Relaxed structures from a DFT study of an adlayer of CHC on Ru(10-15)

They can include metastable forms and reference structures, such as a clean host or a free molecule. Learned potentials proposed many of the starting structures, and made any amorphous part.

A slab (C22H11Ru80), relaxed in rev-vdW-DF2 with the first 40 atoms held:
113
Lattice="12.5651 0 0 -1.1695 10.7792 0 0 0 25" pbc="T T F"
Ru 6.883 0.747 6
Ru 6.591 3.442 6
Ru 6.299 6.136 6
Ru 6.006 8.831 6
Ru 0.308 0.034 6.134
Ru 0.016 2.728 6.134
Ru -0.276 5.423 6.134
Ru -0.569 8.118 6.134
Ru 4.544 1.856 6.803
Ru 4.252 4.551 6.803
Ru 3.96 7.246 6.803
Ru 3.667 9.941 6.803
Ru 10.535 1.143 6.937
Ru 10.242 3.838 6.937
Ru 9.95 6.533 6.937
Ru 9.657 9.227 6.937
Ru 2.498 0.271 7.607
Ru 2.205 2.966 7.607
Ru 1.913 5.661 7.607
Ru 1.621 8.355 7.607
Ru 8.196 2.252 7.741
Ru 7.903 4.947 7.741
Ru 7.611 7.642 7.741
Ru 7.318 10.337 7.741
Ru 0.159 1.381 8.411
Ru -0.134 4.075 8.411
Ru -0.426 6.77 8.411
Ru -0.718 9.465 8.411
Ru 6.149 0.667 8.544
Ru 5.857 3.362 8.544
Ru 5.564 6.057 8.544
Ru 5.272 8.752 8.544
Ru 10.385 2.49 9.214
Ru 10.092 5.185 9.214
Ru 9.8 7.88 9.214
Ru 9.508 10.574 9.214
Ru 3.81 1.777 9.348
Ru 3.518 4.471 9.348
Ru 3.225 7.166 9.348
Ru 2.933 9.861 9.348
Ru 8.311 0.891 9.999
Ru 8.021 3.597 9.982
Ru 7.72 6.28 9.98
Ru 7.434 8.985 9.988
Ru 1.753 0.192 10.148
Ru 1.461 2.891 10.149
Ru 1.175 5.588 10.148
Ru 0.88 8.281 10.138
Ru 5.984 2.007 10.825
Ru 5.404 7.399 10.826
Ru 5.699 4.697 10.863
Ru 11.38 6.692 10.932
Ru 5.118 10.093 10.871
Ru 11.983 1.301 10.973
Ru 11.679 3.996 10.981
Ru 11.102 9.373 10.965
Ru 3.975 0.43 11.598
Ru 3.684 3.128 11.596
Ru 3.39 5.82 11.596
Ru 3.108 8.526 11.594
Ru 9.635 2.406 11.715
Ru 9.341 5.087 11.72
Ru 9.052 7.8 11.707
Ru 8.755 10.481 11.72
Ru 1.613 1.539 12.493
Ru 1.327 4.232 12.479
Ru 0.736 9.654 12.491
Ru 1.063 6.94 12.554
Ru 7.652 0.794 12.698
Ru 7.32 3.548 12.696
Ru 7.038 6.181 12.665
Ru 6.732 8.935 12.705
C 9.585 1.017 13.233
C 9.282 3.736 13.248
C 8.958 6.409 13.204
C 8.686 9.128 13.237
Ru 11.793 2.609 13.259
Ru 11.205 8.032 13.315
Ru 10.921 10.714 13.251
C 2.953 0.337 13.427
C 2.614 3.02 13.414
Ru 4.92 4.613 13.408
Ru 11.477 5.287 13.393
C 2.444 5.694 13.397
C 2.106 8.466 13.379
Ru 4.338 10.017 13.41
Ru 5.181 1.971 13.489
Ru 4.598 7.36 13.502
C 10.644 1.131 14.173
C 7.11 1.928 14.157
C 10.316 3.775 14.22
C 9.948 6.548 14.184
C 6.532 7.29 14.155
C 9.744 9.248 14.177
C 4.035 0.441 14.344
C 3.684 3.155 14.325
C 0.044 6.819 14.315
C 3.123 8.571 14.346
C 3.473 5.811 14.367
C 6.621 3.068 14.706
C 6.061 8.428 14.717
C -0.167 5.832 15.167
H 10.465 1.107 15.262
H 10.13 3.655 15.298
H 9.755 6.545 15.264
H 9.571 9.251 15.267
H 3.883 0.353 15.434
H 3.524 3.197 15.414
H 2.925 8.613 15.428
H 3.286 5.724 15.451
H 6.68 3.539 15.687
H 6.119 8.898 15.698
H -0.075 5.532 16.208

A slab (C22H11Ru80), relaxed in rev-vdW-DF2 with the first 40 atoms held:
113
Lattice="12.5651 0 0 -1.1695 10.7792 0 0 0 25" pbc="T T F"
Ru 6.883 0.747 6
Ru 6.591 3.442 6
Ru 6.299 6.136 6
Ru 6.006 8.831 6
Ru 0.308 0.034 6.134
Ru 0.016 2.728 6.134
Ru -0.276 5.423 6.134
Ru -0.569 8.118 6.134
Ru 4.544 1.856 6.803
Ru 4.252 4.551 6.803
Ru 3.96 7.246 6.803
Ru 3.667 9.941 6.803
Ru 10.535 1.143 6.937
Ru 10.242 3.838 6.937
Ru 9.95 6.533 6.937
Ru 9.657 9.227 6.937
Ru 2.498 0.271 7.607
Ru 2.205 2.966 7.607
Ru 1.913 5.661 7.607
Ru 1.621 8.355 7.607
Ru 8.196 2.252 7.741
Ru 7.903 4.947 7.741
Ru 7.611 7.642 7.741
Ru 7.318 10.337 7.741
Ru 0.159 1.381 8.411
Ru -0.134 4.075 8.411
Ru -0.426 6.77 8.411
Ru -0.718 9.465 8.411
Ru 6.149 0.667 8.544
Ru 5.857 3.362 8.544
Ru 5.564 6.057 8.544
Ru 5.272 8.752 8.544
Ru 10.385 2.49 9.214
Ru 10.092 5.185 9.214
Ru 9.8 7.88 9.214
Ru 9.508 10.574 9.214
Ru 3.81 1.777 9.348
Ru 3.518 4.471 9.348
Ru 3.225 7.166 9.348
Ru 2.933 9.861 9.348
Ru 8.309 0.893 9.999
Ru 8.021 3.596 9.977
Ru 7.715 6.279 9.975
Ru 7.43 8.992 9.981
Ru 1.754 0.185 10.149
Ru 1.173 5.593 10.15
Ru 1.464 2.89 10.151
Ru 0.88 8.264 10.162
Ru 5.984 2.002 10.82
Ru 5.406 7.4 10.826
Ru 5.699 4.696 10.863
Ru 11.387 6.696 10.94
Ru 5.112 10.091 10.873
Ru 11.982 1.304 10.972
Ru 11.688 4.004 10.974
Ru 11.098 9.389 10.969
Ru 3.972 0.42 11.599
Ru 3.688 3.121 11.598
Ru 3.403 5.818 11.594
Ru 3.105 8.513 11.604
Ru 9.638 2.419 11.713
Ru 9.327 5.099 11.701
Ru 9.03 7.807 11.695
Ru 8.751 10.492 11.718
Ru 1.617 1.525 12.493
Ru 1.346 4.219 12.48
Ru 0.742 9.638 12.495
Ru 7.651 0.803 12.698
Ru 7.336 3.557 12.678
Ru 7.055 6.186 12.668
Ru 1.059 6.893 12.653
Ru 6.731 8.94 12.703
C 9.581 1.037 13.229
Ru 11.802 2.643 13.248
C 9.302 3.761 13.237
C 8.989 6.423 13.204
C 8.688 9.142 13.237
Ru 11.499 5.348 13.314
Ru 11.152 8.089 13.322
Ru 10.915 10.748 13.253
C 2.954 0.321 13.427
C 2.617 3.004 13.418
Ru 4.951 4.582 13.411
C 2.538 5.678 13.394
C 2.115 8.45 13.398
Ru 4.344 10.01 13.41
Ru 5.178 1.953 13.493
Ru 4.616 7.358 13.5
C 7.1 1.962 14.139
C 10.642 1.171 14.165
C 10.349 3.827 14.195
C 9.973 6.535 14.198
C 6.553 7.297 14.156
C 9.716 9.295 14.2
C 4.036 0.429 14.344
C 3.688 3.139 14.327
C 3.539 5.79 14.389
C 3.139 8.567 14.356
C -0.188 7.176 14.482
C 6.602 3.11 14.681
C 0.375 6.003 14.735
C 6.073 8.429 14.719
H 10.466 1.159 15.254
H 10.172 3.735 15.279
H 9.791 6.501 15.279
H 9.533 9.331 15.286
H 3.883 0.345 15.434
H 3.529 3.178 15.416
H 2.953 8.61 15.44
H 1.041 5.573 15.475
H 3.356 5.705 15.473
H 6.682 3.571 15.666
H 6.121 8.9 15.7

A slab (C22H11Ru80), relaxed in rev-vdW-DF2 with the first 40 atoms held:
113
Lattice="12.5651 0 0 -1.1695 10.7792 0 0 0 25" pbc="T T F"
Ru 6.883 0.747 6
Ru 6.591 3.442 6
Ru 6.299 6.136 6
Ru 6.006 8.831 6
Ru 0.308 0.034 6.134
Ru 0.016 2.728 6.134
Ru -0.276 5.423 6.134
Ru -0.569 8.118 6.134
Ru 4.544 1.856 6.803
Ru 4.252 4.551 6.803
Ru 3.96 7.246 6.803
Ru 3.667 9.941 6.803
Ru 10.535 1.143 6.937
Ru 10.242 3.838 6.937
Ru 9.95 6.533 6.937
Ru 9.657 9.227 6.937
Ru 2.498 0.271 7.607
Ru 2.205 2.966 7.607
Ru 1.913 5.661 7.607
Ru 1.621 8.355 7.607
Ru 8.196 2.252 7.741
Ru 7.903 4.947 7.741
Ru 7.611 7.642 7.741
Ru 7.318 10.337 7.741
Ru 0.159 1.381 8.411
Ru -0.134 4.075 8.411
Ru -0.426 6.77 8.411
Ru -0.718 9.465 8.411
Ru 6.149 0.667 8.544
Ru 5.857 3.362 8.544
Ru 5.564 6.057 8.544
Ru 5.272 8.752 8.544
Ru 10.385 2.49 9.214
Ru 10.092 5.185 9.214
Ru 9.8 7.88 9.214
Ru 9.508 10.574 9.214
Ru 3.81 1.777 9.348
Ru 3.518 4.471 9.348
Ru 3.225 7.166 9.348
Ru 2.933 9.861 9.348
Ru 8.316 0.892 9.999
Ru 8.009 3.595 9.968
Ru 7.727 6.279 10.004
Ru 7.431 8.986 9.984
Ru 1.752 0.193 10.146
Ru 1.466 2.898 10.15
Ru 1.173 5.583 10.136
Ru 0.876 8.279 10.149
Ru 5.988 2.002 10.823
Ru 5.403 7.397 10.827
Ru 11.672 3.997 10.931
Ru 5.704 4.706 10.865
Ru 5.114 10.093 10.865
Ru 11.973 1.303 10.986
Ru 11.395 6.681 10.968
Ru 11.105 9.382 10.97
Ru 3.971 0.423 11.598
Ru 3.689 3.134 11.592
Ru 3.389 5.82 11.594
Ru 3.102 8.526 11.595
Ru 9.636 2.401 11.717
Ru 9.343 5.095 11.713
Ru 9.049 7.794 11.713
Ru 8.756 10.48 11.722
Ru 1.63 1.518 12.477
Ru 1.042 6.942 12.49
Ru 0.727 9.638 12.497
Ru 1.345 4.261 12.554
Ru 7.657 0.787 12.691
Ru 7.286 3.539 12.685
Ru 7.067 6.179 12.692
Ru 6.731 8.933 12.71
C 9.604 1.021 13.239
C 9.225 3.736 13.215
C 9.004 6.411 13.226
Ru 11.21 8.026 13.249
C 8.682 9.123 13.241
Ru 11.501 5.331 13.318
Ru 10.921 10.688 13.261
C 2.959 0.324 13.428
Ru 11.768 2.597 13.388
C 2.689 2.994 13.373
Ru 4.913 4.622 13.408
C 2.451 5.773 13.403
C 2.028 8.421 13.416
Ru 4.333 10.015 13.403
Ru 5.191 1.966 13.49
Ru 4.604 7.365 13.486
C 10.623 1.082 14.222
C 7.121 1.899 14.163
C 10.23 3.85 14.185
C 10.048 6.555 14.176
C 6.539 7.298 14.165
C 9.754 9.212 14.172
C 4.038 0.43 14.347
C 3.706 3.148 14.336
C 0.338 4.122 14.322
C 3.107 8.558 14.319
C 3.476 5.839 14.377
C 6.649 3.045 14.707
C 6.045 8.427 14.724
C 0.122 3.133 15.169
H 10.426 0.969 15.298
H 10.051 3.841 15.267
H 9.861 6.566 15.263
H 9.589 9.18 15.263
H 3.886 0.336 15.436
H 3.511 3.198 15.418
H 2.951 8.609 15.409
H 3.287 5.741 15.459
H 6.701 3.525 15.684
H 6.09 8.901 15.704
H 0.2 2.822 16.207

A slab (C22H11Ru80), relaxed in rev-vdW-DF2 with the first 40 atoms held:
113
Lattice="12.5651 0 0 -1.1695 10.7792 0 0 0 25" pbc="T T F"
Ru 6.883 0.747 6
Ru 6.591 3.442 6
Ru 6.299 6.136 6
Ru 6.006 8.831 6
Ru 0.308 0.034 6.134
Ru 0.016 2.728 6.134
Ru -0.276 5.423 6.134
Ru -0.569 8.118 6.134
Ru 4.544 1.856 6.803
Ru 4.252 4.551 6.803
Ru 3.96 7.246 6.803
Ru 3.667 9.941 6.803
Ru 10.535 1.143 6.937
Ru 10.242 3.838 6.937
Ru 9.95 6.533 6.937
Ru 9.657 9.227 6.937
Ru 2.498 0.271 7.607
Ru 2.205 2.966 7.607
Ru 1.913 5.661 7.607
Ru 1.621 8.355 7.607
Ru 8.196 2.252 7.741
Ru 7.903 4.947 7.741
Ru 7.611 7.642 7.741
Ru 7.318 10.337 7.741
Ru 0.159 1.381 8.411
Ru -0.134 4.075 8.411
Ru -0.426 6.77 8.411
Ru -0.718 9.465 8.411
Ru 6.149 0.667 8.544
Ru 5.857 3.362 8.544
Ru 5.564 6.057 8.544
Ru 5.272 8.752 8.544
Ru 10.385 2.49 9.214
Ru 10.092 5.185 9.214
Ru 9.8 7.88 9.214
Ru 9.508 10.574 9.214
Ru 3.81 1.777 9.348
Ru 3.518 4.471 9.348
Ru 3.225 7.166 9.348
Ru 2.933 9.861 9.348
Ru 8.315 0.891 9.994
Ru 8.005 3.594 9.963
Ru 7.724 6.286 9.997
Ru 7.431 8.987 9.982
Ru 1.755 0.192 10.148
Ru 1.46 2.9 10.15
Ru 0.876 8.273 10.149
Ru 1.174 5.566 10.167
Ru 5.989 2.001 10.825
Ru 5.399 7.395 10.828
Ru 11.678 3.999 10.94
Ru 5.706 4.704 10.861
Ru 5.118 10.089 10.863
Ru 11.981 1.309 10.978
Ru 11.394 6.697 10.971
Ru 11.105 9.385 10.969
Ru 3.975 0.421 11.599
Ru 3.699 3.133 11.587
Ru 3.387 5.81 11.604
Ru 3.098 8.522 11.595
Ru 9.618 2.411 11.699
Ru 9.321 5.1 11.703
Ru 9.047 7.803 11.71
Ru 8.759 10.492 11.719
Ru 1.645 1.508 12.479
Ru 1.05 6.934 12.497
Ru 0.733 9.632 12.5
Ru 1.337 4.228 12.644
Ru 7.67 0.786 12.687
Ru 7.301 3.539 12.697
Ru 7.065 6.181 12.686
Ru 6.733 8.935 12.708
C 9.622 1.046 13.226
C 9.252 3.747 13.218
C 9.006 6.423 13.225
C 8.682 9.141 13.237
Ru 11.787 2.655 13.317
Ru 11.448 5.389 13.321
Ru 11.204 8.058 13.252
Ru 10.928 10.721 13.251
C 2.969 0.318 13.433
C 2.761 2.975 13.363
Ru 4.925 4.628 13.404
C 2.462 5.765 13.421
C 2.035 8.417 13.417
Ru 4.341 10.011 13.398
Ru 5.224 1.958 13.48
Ru 4.612 7.364 13.484
C 10.653 1.133 14.198
C 7.152 1.881 14.175
C 10.254 3.84 14.198
C 10.018 6.603 14.199
C 6.546 7.297 14.164
C 9.754 9.251 14.165
C 4.055 0.427 14.345
C 3.76 3.135 14.341
C 3.116 8.556 14.318
C 3.492 5.839 14.388
C 0.106 4.476 14.484
C 6.683 3.025 14.716
C 6.056 8.427 14.722
C 0.64 3.295 14.756
H 10.461 1.046 15.28
H 10.087 3.799 15.282
H 9.821 6.642 15.281
H 9.588 9.231 15.257
H 3.912 0.335 15.436
H 3.576 3.183 15.424
H 2.962 8.609 15.408
H 1.307 2.856 15.491
H 3.317 5.74 15.472
H 6.71 3.506 15.693
H 6.098 8.901 15.702

A slab (C24H12Ru80), relaxed in rev-vdW-DF2 with the first 40 atoms held:
116
Lattice="12.5651 0 0 -1.1695 10.7792 0 0 0 25" pbc="T T F"
Ru 6.883 0.747 6
Ru 6.591 3.442 6
Ru 6.299 6.136 6
Ru 6.006 8.831 6
Ru 0.308 0.034 6.134
Ru 0.016 2.728 6.134
Ru -0.276 5.423 6.134
Ru -0.569 8.118 6.134
Ru 4.544 1.856 6.803
Ru 4.252 4.551 6.803
Ru 3.96 7.246 6.803
Ru 3.667 9.941 6.803
Ru 10.535 1.143 6.937
Ru 10.242 3.838 6.937
Ru 9.95 6.533 6.937
Ru 9.657 9.227 6.937
Ru 2.498 0.271 7.607
Ru 2.205 2.966 7.607
Ru 1.913 5.661 7.607
Ru 1.621 8.355 7.607
Ru 8.196 2.252 7.741
Ru 7.903 4.947 7.741
Ru 7.611 7.642 7.741
Ru 7.318 10.337 7.741
Ru 0.159 1.381 8.411
Ru -0.134 4.075 8.411
Ru -0.426 6.77 8.411
Ru -0.718 9.465 8.411
Ru 6.149 0.667 8.544
Ru 5.857 3.362 8.544
Ru 5.564 6.057 8.544
Ru 5.272 8.752 8.544
Ru 10.385 2.49 9.214
Ru 10.092 5.185 9.214
Ru 9.8 7.88 9.214
Ru 9.508 10.574 9.214
Ru 3.81 1.777 9.348
Ru 3.518 4.471 9.348
Ru 3.225 7.166 9.348
Ru 2.933 9.861 9.348
Ru 8.319 0.893 9.993
Ru 8.01 3.595 9.965
Ru 7.734 6.283 10.002
Ru 7.427 8.987 9.965
Ru 1.172 5.58 10.142
Ru 0.878 8.279 10.143
Ru 1.757 0.183 10.151
Ru 1.461 2.898 10.151
Ru 5.99 2.004 10.822
Ru 5.403 7.394 10.823
Ru 11.675 3.995 10.94
Ru 5.702 4.704 10.858
Ru 11.091 9.375 10.94
Ru 5.117 10.096 10.856
Ru 11.974 1.297 11.025
Ru 11.398 6.688 10.975
Ru 3.975 0.424 11.597
Ru 3.688 3.137 11.592
Ru 3.392 5.82 11.596
Ru 3.109 8.524 11.591
Ru 9.635 2.401 11.717
Ru 9.342 5.101 11.707
Ru 9.053 7.795 11.703
Ru 8.755 10.495 11.72
Ru 1.648 1.539 12.465
Ru 1.056 6.928 12.492
Ru 1.346 4.258 12.562
Ru 0.761 9.633 12.56
Ru 7.659 0.789 12.687
Ru 7.286 3.539 12.683
Ru 7.067 6.178 12.68
Ru 6.703 8.927 12.681
C 9.222 3.744 13.208
C 9.005 6.417 13.217
C 8.636 9.127 13.208
C 9.617 1.033 13.25
Ru 11.492 5.348 13.322
Ru 11.2 8.023 13.321
C 3.026 0.369 13.408
Ru 11.753 2.634 13.412
C 2.694 3.001 13.383
Ru 4.918 4.626 13.403
C 2.457 5.767 13.41
C 2.124 8.389 13.383
Ru 4.334 10.021 13.404
Ru 10.877 10.73 13.418
Ru 5.204 1.972 13.493
Ru 4.618 7.362 13.492
C 7.136 1.898 14.164
C 10.216 3.873 14.187
C 10.028 6.543 14.191
C 6.552 7.287 14.163
C 9.639 9.188 14.187
C 10.578 1.15 14.286
C 3.719 3.154 14.338
C 0.346 4.148 14.326
C 3.14 8.55 14.344
C -0.236 9.5 14.327
C 4.061 0.447 14.373
C 3.485 5.835 14.381
C 6.663 3.042 14.709
C 6.082 8.43 14.709
C 0.094 3.193 15.197
C -0.684 10.38 15.2
H 10.021 3.878 15.267
H 9.826 6.526 15.273
H 9.449 9.13 15.266
H 10.33 1.129 15.355
H 3.529 3.21 15.421
H 2.946 8.598 15.425
H 3.881 0.34 15.456
H 3.298 5.734 15.463
H 6.711 3.525 15.685
H 6.131 8.914 15.684
H 0.131 2.921 16.248
H -0.696 10.657 16.25

A slab (C24H12Ru80), relaxed in rev-vdW-DF2 with the first 40 atoms held:
116
Lattice="12.5651 0 0 -1.1695 10.7792 0 0 0 25" pbc="T T F"
Ru 6.883 0.747 6
Ru 6.591 3.442 6
Ru 6.299 6.136 6
Ru 6.006 8.831 6
Ru 0.308 0.034 6.134
Ru 0.016 2.728 6.134
Ru -0.276 5.423 6.134
Ru -0.569 8.118 6.134
Ru 4.544 1.856 6.803
Ru 4.252 4.551 6.803
Ru 3.96 7.246 6.803
Ru 3.667 9.941 6.803
Ru 10.535 1.143 6.937
Ru 10.242 3.838 6.937
Ru 9.95 6.533 6.937
Ru 9.657 9.227 6.937
Ru 2.498 0.271 7.607
Ru 2.205 2.966 7.607
Ru 1.913 5.661 7.607
Ru 1.621 8.355 7.607
Ru 8.196 2.252 7.741
Ru 7.903 4.947 7.741
Ru 7.611 7.642 7.741
Ru 7.318 10.337 7.741
Ru 0.159 1.381 8.411
Ru -0.134 4.075 8.411
Ru -0.426 6.77 8.411
Ru -0.718 9.465 8.411
Ru 6.149 0.667 8.544
Ru 5.857 3.362 8.544
Ru 5.564 6.057 8.544
Ru 5.272 8.752 8.544
Ru 10.385 2.49 9.214
Ru 10.092 5.185 9.214
Ru 9.8 7.88 9.214
Ru 9.508 10.574 9.214
Ru 3.81 1.777 9.348
Ru 3.518 4.471 9.348
Ru 3.225 7.166 9.348
Ru 2.933 9.861 9.348
Ru 8.315 0.895 9.983
Ru 8.007 3.594 9.958
Ru 7.73 6.285 9.983
Ru 7.422 8.984 9.958
Ru 1.758 0.175 10.172
Ru 1.457 2.896 10.155
Ru 1.173 5.565 10.172
Ru 0.872 8.285 10.155
Ru 5.986 1.999 10.824
Ru 5.401 7.389 10.824
Ru 5.708 4.701 10.851
Ru 5.123 10.09 10.851
Ru 11.986 1.32 10.995
Ru 11.681 4.005 10.952
Ru 11.401 6.71 10.995
Ru 11.096 9.395 10.952
Ru 3.976 0.414 11.609
Ru 3.7 3.131 11.588
Ru 3.391 5.803 11.609
Ru 3.115 8.52 11.588
Ru 9.616 2.413 11.69
Ru 9.325 5.111 11.697
Ru 9.031 7.802 11.69
Ru 8.74 10.501 11.697
Ru 1.672 1.516 12.49
Ru 1.087 6.906 12.49
Ru 7.668 0.787 12.674
Ru 7.306 3.538 12.69
Ru 1.345 4.218 12.662
Ru 7.083 6.176 12.674
Ru 6.721 8.928 12.69
Ru 0.76 9.608 12.662
C 9.625 1.055 13.219
C 9.253 3.756 13.205
C 9.04 6.444 13.219
C 8.668 9.146 13.205
Ru 12.033 0.006 13.335
Ru 11.773 2.678 13.326
Ru 11.448 5.396 13.334
Ru 11.189 8.067 13.326
C 3.064 0.357 13.437
C 2.777 2.98 13.374
Ru 4.942 4.626 13.396
C 2.48 5.746 13.437
C 2.192 8.37 13.373
Ru 4.357 10.015 13.396
Ru 5.243 1.962 13.484
Ru 4.658 7.351 13.483
C 10.6 1.194 14.238
C 7.173 1.879 14.171
C 10.247 3.855 14.195
C 10.015 6.584 14.238
C 6.588 7.268 14.171
C 9.662 9.245 14.195
C 3.783 3.141 14.345
C 3.198 8.531 14.344
C 4.106 0.442 14.392
C 3.522 5.831 14.392
C 0.109 4.501 14.501
C -0.475 9.89 14.501
C 6.709 3.024 14.714
C 0.645 3.311 14.743
C 6.124 8.413 14.714
C 0.061 8.701 14.743
H 10.379 1.164 15.313
H 10.065 3.813 15.277
H 9.794 6.554 15.313
H 9.481 9.202 15.277
H 3.601 3.196 15.428
H 3.016 8.586 15.428
H 3.943 0.339 15.477
H 1.296 2.846 15.476
H 3.359 5.729 15.477
H 0.713 8.236 15.476
H 6.737 3.505 15.69
H 6.152 8.894 15.69

A slab (C24H12Ru80), relaxed in rev-vdW-DF2 with the first 40 atoms held:
116
Lattice="12.5651 0 0 -1.1695 10.7792 0 0 0 25" pbc="T T F"
Ru 6.883 0.747 6
Ru 6.591 3.442 6
Ru 6.299 6.136 6
Ru 6.006 8.831 6
Ru 0.308 0.034 6.134
Ru 0.016 2.728 6.134
Ru -0.276 5.423 6.134
Ru -0.569 8.118 6.134
Ru 4.544 1.856 6.803
Ru 4.252 4.551 6.803
Ru 3.96 7.246 6.803
Ru 3.667 9.941 6.803
Ru 10.535 1.143 6.937
Ru 10.242 3.838 6.937
Ru 9.95 6.533 6.937
Ru 9.657 9.227 6.937
Ru 2.498 0.271 7.607
Ru 2.205 2.966 7.607
Ru 1.913 5.661 7.607
Ru 1.621 8.355 7.607
Ru 8.196 2.252 7.741
Ru 7.903 4.947 7.741
Ru 7.611 7.642 7.741
Ru 7.318 10.337 7.741
Ru 0.159 1.381 8.411
Ru -0.134 4.075 8.411
Ru -0.426 6.77 8.411
Ru -0.718 9.465 8.411
Ru 6.149 0.667 8.544
Ru 5.857 3.362 8.544
Ru 5.564 6.057 8.544
Ru 5.272 8.752 8.544
Ru 10.385 2.49 9.214
Ru 10.092 5.185 9.214
Ru 9.8 7.88 9.214
Ru 9.508 10.574 9.214
Ru 3.81 1.777 9.348
Ru 3.518 4.471 9.348
Ru 3.225 7.166 9.348
Ru 2.933 9.861 9.348
Ru 8.316 0.894 9.995
Ru 8.015 3.601 9.967
Ru 7.724 6.277 9.981
Ru 7.436 8.986 9.98
Ru 1.461 2.892 10.146
Ru 1.179 5.582 10.133
Ru 0.877 8.276 10.146
Ru 1.753 0.191 10.15
Ru 5.986 2.001 10.819
Ru 5.404 7.398 10.822
Ru 11.673 4.006 10.942
Ru 5.699 4.702 10.859
Ru 11.384 6.672 10.944
Ru 5.115 10.094 10.864
Ru 11.973 1.302 11.001
Ru 11.095 9.374 10.997
Ru 3.972 0.427 11.6
Ru 3.689 3.131 11.589
Ru 3.389 5.819 11.599
Ru 3.109 8.525 11.59
Ru 9.638 2.41 11.713
Ru 9.355 5.098 11.71
Ru 9.051 7.802 11.712
Ru 8.75 10.485 11.721
Ru 1.63 1.515 12.475
Ru 0.738 9.661 12.479
Ru 1.353 4.244 12.551
Ru 1.07 6.938 12.552
Ru 7.65 0.794 12.685
Ru 7.285 3.541 12.675
Ru 7.036 6.181 12.659
Ru 6.725 8.933 12.703
C 9.589 1.028 13.232
C 9.222 3.745 13.21
C 8.956 6.41 13.2
C 8.681 9.134 13.243
Ru 10.898 10.723 13.281
C 2.966 0.332 13.43
Ru 11.75 2.598 13.405
C 2.693 2.987 13.372
Ru 4.915 4.615 13.407
C 2.494 5.737 13.41
Ru 11.153 8.072 13.403
C 2.1 8.466 13.372
Ru 4.34 10.021 13.405
Ru 5.192 1.966 13.493
Ru 11.489 5.337 13.48
Ru 4.604 7.367 13.497
C 10.594 1.099 14.231
C 7.12 1.911 14.158
C 10.2 3.835 14.211
C 9.918 6.531 14.212
C 6.538 7.287 14.154
C 9.692 9.283 14.228
C 3.706 3.142 14.338
C 0.382 4.047 14.314
C 0.068 6.914 14.31
C 3.125 8.578 14.335
C 4.043 0.435 14.353
C 3.497 5.828 14.4
C 6.648 3.06 14.7
C 6.07 8.424 14.718
C 0.107 3.103 15.193
C -0.399 7.784 15.185
H 10.378 1.004 15.305
H 9.987 3.772 15.286
H 9.683 6.548 15.283
H 9.476 9.335 15.306
H 3.888 0.344 15.442
H 3.507 3.192 15.419
H 2.93 8.619 15.418
H 3.301 5.731 15.48
H 6.705 3.538 15.677
H 6.124 8.892 15.7
H 0.155 2.815 16.239
H -0.406 8.08 16.23

A slab (C24H12Ru80), relaxed in rev-vdW-DF2 with the first 40 atoms held:
116
Lattice="12.5651 0 0 -1.1695 10.7792 0 0 0 25" pbc="T T F"
Ru 6.883 0.747 6
Ru 6.591 3.442 6
Ru 6.299 6.136 6
Ru 6.006 8.831 6
Ru 0.308 0.034 6.134
Ru 0.016 2.728 6.134
Ru -0.276 5.423 6.134
Ru -0.569 8.118 6.134
Ru 4.544 1.856 6.803
Ru 4.252 4.551 6.803
Ru 3.96 7.246 6.803
Ru 3.667 9.941 6.803
Ru 10.535 1.143 6.937
Ru 10.242 3.838 6.937
Ru 9.95 6.533 6.937
Ru 9.657 9.227 6.937
Ru 2.498 0.271 7.607
Ru 2.205 2.966 7.607
Ru 1.913 5.661 7.607
Ru 1.621 8.355 7.607
Ru 8.196 2.252 7.741
Ru 7.903 4.947 7.741
Ru 7.611 7.642 7.741
Ru 7.318 10.337 7.741
Ru 0.159 1.381 8.411
Ru -0.134 4.075 8.411
Ru -0.426 6.77 8.411
Ru -0.718 9.465 8.411
Ru 6.149 0.667 8.544
Ru 5.857 3.362 8.544
Ru 5.564 6.057 8.544
Ru 5.272 8.752 8.544
Ru 10.385 2.49 9.214
Ru 10.092 5.185 9.214
Ru 9.8 7.88 9.214
Ru 9.508 10.574 9.214
Ru 3.81 1.777 9.348
Ru 3.518 4.471 9.348
Ru 3.225 7.166 9.348
Ru 2.933 9.861 9.348
Ru 8.314 0.893 9.982
Ru 8.007 3.592 9.958
Ru 7.728 6.285 9.987
Ru 7.422 8.985 9.958
Ru 1.757 0.179 10.158
Ru 1.458 2.899 10.156
Ru 1.169 5.568 10.171
Ru 0.872 8.289 10.165
Ru 5.992 2.005 10.823
Ru 5.704 4.705 10.85
Ru 5.394 7.393 10.824
Ru 5.124 10.092 10.853
Ru 11.988 1.299 11.005
Ru 11.681 3.994 10.951
Ru 11.399 6.688 10.989
Ru 11.099 9.377 10.951
Ru 3.989 0.427 11.596
Ru 3.7 3.144 11.586
Ru 3.385 5.816 11.608
Ru 3.099 8.53 11.602
Ru 9.622 2.397 11.695
Ru 9.32 5.098 11.694
Ru 9.03 7.792 11.69
Ru 8.744 10.49 11.698
Ru 1.682 1.548 12.475
Ru 1.071 6.936 12.503
Ru 7.682 0.785 12.68
Ru 7.309 3.537 12.692
Ru 1.344 4.237 12.655
Ru 7.067 6.177 12.671
Ru 6.718 8.929 12.685
Ru 0.756 9.669 12.662
C 9.658 1.034 13.224
C 9.257 3.738 13.205
C 9.014 6.418 13.217
C 8.666 9.134 13.206
Ru 11.789 2.656 13.33
Ru 11.437 5.366 13.332
Ru 11.151 7.988 13.334
Ru 10.916 10.709 13.329
C 3.123 0.399 13.407
C 2.781 3.004 13.376
Ru 4.936 4.645 13.394
C 2.467 5.768 13.433
C 2.134 8.399 13.408
Ru 4.358 10.019 13.397
Ru 5.257 1.984 13.476
Ru 4.633 7.367 13.49
C 10.647 1.155 14.236
C 7.192 1.878 14.176
C 10.25 3.825 14.197
C 9.982 6.536 14.24
C 6.567 7.279 14.162
C 9.659 9.242 14.196
C 3.791 3.157 14.345
C 4.137 0.47 14.391
C 3.507 5.843 14.39
C 3.165 8.554 14.354
C 0.11 4.459 14.488
C -0.405 9.137 14.492
C 6.719 3.017 14.719
C 6.101 8.423 14.71
C -0.103 10.404 14.744
C 0.645 3.277 14.759
H 10.422 1.134 15.313
H 10.07 3.78 15.278
H 9.766 6.515 15.317
H 9.475 9.24 15.278
H 3.615 3.211 15.43
H 2.989 8.608 15.439
H 1.625 0.185 15.487
H 3.965 0.366 15.475
H 1.315 2.85 15.499
H 3.339 5.737 15.475
H 6.736 3.504 15.693
H 6.143 8.903 15.687
